Crystal record: ScTi2PdN (I4/mcm)

This crystal was built from ScTi2PtN (I4/mcm; itself a constructed crystal) by replacing Pt by Pd.

How was it computed?
Structure relaxed by r2SCAN in our DFT code. Relaxed separately: PBEsol (our DFT code).

Computing times, on virtual CPUs of a shared AMD EPYC server
Method | k-points | One run
r2SCAN (our DFT code) | 8×8×8 | 59 s on 1 CPU
PBEsol (our DFT code) | 8×8×8 | 42 s on 1 CPU
rSCAN (VASP) | 8×8×8 | not given
MS0 (VASP) | 8×8×8 | not given
HSE06 (our DFT code) | 8×8×8 | 42 s on 12 CPUs
PBEsol+DMFT (w2dynamics) | 8×8×8 | not given
One run is the wall time to compute the 10-atom cell from scratch, at fixed geometry with those k-points, plus any analysis of its bands, orbitals and charges, which differs between methods. DMFT's k-points and times are for primitive cells, which can have fewer atoms, and one run covers its bands and all the iterations of its loop.

The resistivity is only the part that phonons cause in a perfect, ordered crystal, by the Boltzmann equation with harmonic phonons and no thermal expansion. In tests, half of 74 compounds measured 1.1 to 2 times r2SCAN's value, or 1.2 to 2.1 times PBEsol's, in part from their defects. A quarter measured more, carbides often several times as much, and a few about a third less than was computed. The mean over directions is the inverse of the mean conductivity, and is near a polycrystal's value.

Where are the atoms?
data_ScTi2PdN
_symmetry_space_group_name_H-M 'I4/mcm'
_symmetry_Int_Tables_number 140
_cell_length_a 5.697
_cell_length_b 5.697
_cell_length_c 8.93
_cell_angle_alpha 90
_cell_angle_beta 90
_cell_angle_gamma 90
loop_
_atom_site_label
_atom_site_fract_x
_atom_site_fract_y
_atom_site_fract_z
N1 0 0 0
Sc1 0 0 0.25
Ti1 0.3141 0.1859 0
Pd1 0 0.5 0.25

What does the calculation predict?
Formation energy (eV/atom): r2SCAN gives −1.217, PBEsol gives −1.188
Volume per atom (Å³): r2SCAN gives 14.49, PBEsol gives 14.17
Resistivity from phonons at 300 K (mean over directions), in μΩ cm: PBEsol gives 54.1
Bulk modulus (GPa): PBEsol gives 174

It has no band gap in r2SCAN, and the states at the Fermi level are mainly Ti d. It has none in HSE06 either. Dynamical mean-field theory (PBEsol+DMFT in w2dynamics; U = 5.2 eV and J = 0.7 eV on Pd d; U = 4.6 eV and J = 0.57 eV on Ti d; a static U of 6 eV on N p) describes the paramagnet at 600 K. Such results depend on U and J, and some true Mott insulators stay metals. The paramagnet is a Fermi liquid. It has a mass enhancement of 1.2 and no large unscreened d moment.

What is known of its stability?
At 0 K, r2SCAN finds no imaginary vibration in a supercell of 80 atoms, though the machine-learned potential SevenNet-0 finds almost no stiffness against one strain.